Relaxed point defects in N9Sc6Hf2K (P-3m1)

Each is one defect in a periodic cell, named by the atoms that it adds and removes. Nearby atoms may have rearranged, and its site needn't be the most stable one. Unless it was free, the lattice is the bulk crystal's, which may come from another functional.

One interstitial He atom (HeHf6K3N27Sc18), relaxed in r2SCAN with the lattice free:
55
Lattice="-4.8181 -2.7818 0 4.8181 -2.7818 0 0 0 24.6593" pbc="T T T"
Sc 0 -3.709 1.284
Sc -1.606 -0.927 1.284
Sc 1.606 -0.927 1.284
N -3.212 -1.855 2.573
N 0 -1.854 2.573
N 3.212 -1.855 2.573
Sc -1.606 -2.782 3.87
Sc 1.606 -2.782 3.87
Sc 0 0 3.87
N 0 -3.709 5.158
N -1.606 -0.927 5.158
N 1.606 -0.927 5.158
Sc -3.213 -1.854 6.458
Sc 0 -1.855 6.458
Sc 3.213 -1.854 6.458
N 0 -5.561 7.734
N -1.604 -2.783 7.734
N 1.604 -2.783 7.734
Hf 0 -3.709 9.172
Hf -1.606 -0.927 9.166
Hf 1.606 -0.927 9.166
N -3.208 -1.857 10.148
N 3.208 -1.857 10.148
N 0 -1.849 10.148
He 0 -3.709 11.838
K -1.797 -2.672 12.352
K 1.797 -2.672 12.352
K 0 -0.22 12.352
N 0 -3.709 14.473
N -1.606 -0.927 14.491
N 1.606 -0.927 14.491
Hf -1.6 -4.633 15.473
Hf 1.6 -4.633 15.473
Hf 0 -1.861 15.473
N 0 -5.562 16.898
N -1.605 -2.782 16.898
N 1.605 -2.782 16.898
Sc 0 -3.709 18.185
Sc -1.606 -0.927 18.183
Sc 1.606 -0.927 18.183
N -3.212 -1.855 19.474
N 0 -1.854 19.474
N 3.212 -1.855 19.474
Sc -1.606 -2.782 20.771
Sc 1.606 -2.782 20.771
Sc 0 0 20.771
N 0 -3.709 22.06
N -1.606 -0.927 22.06
N 1.606 -0.927 22.06
Sc -3.212 -1.854 23.357
Sc 0 -1.855 23.357
Sc 3.212 -1.854 23.357
N -1.606 -2.782 24.646
N 1.606 -2.782 24.646
N 0 0 24.646
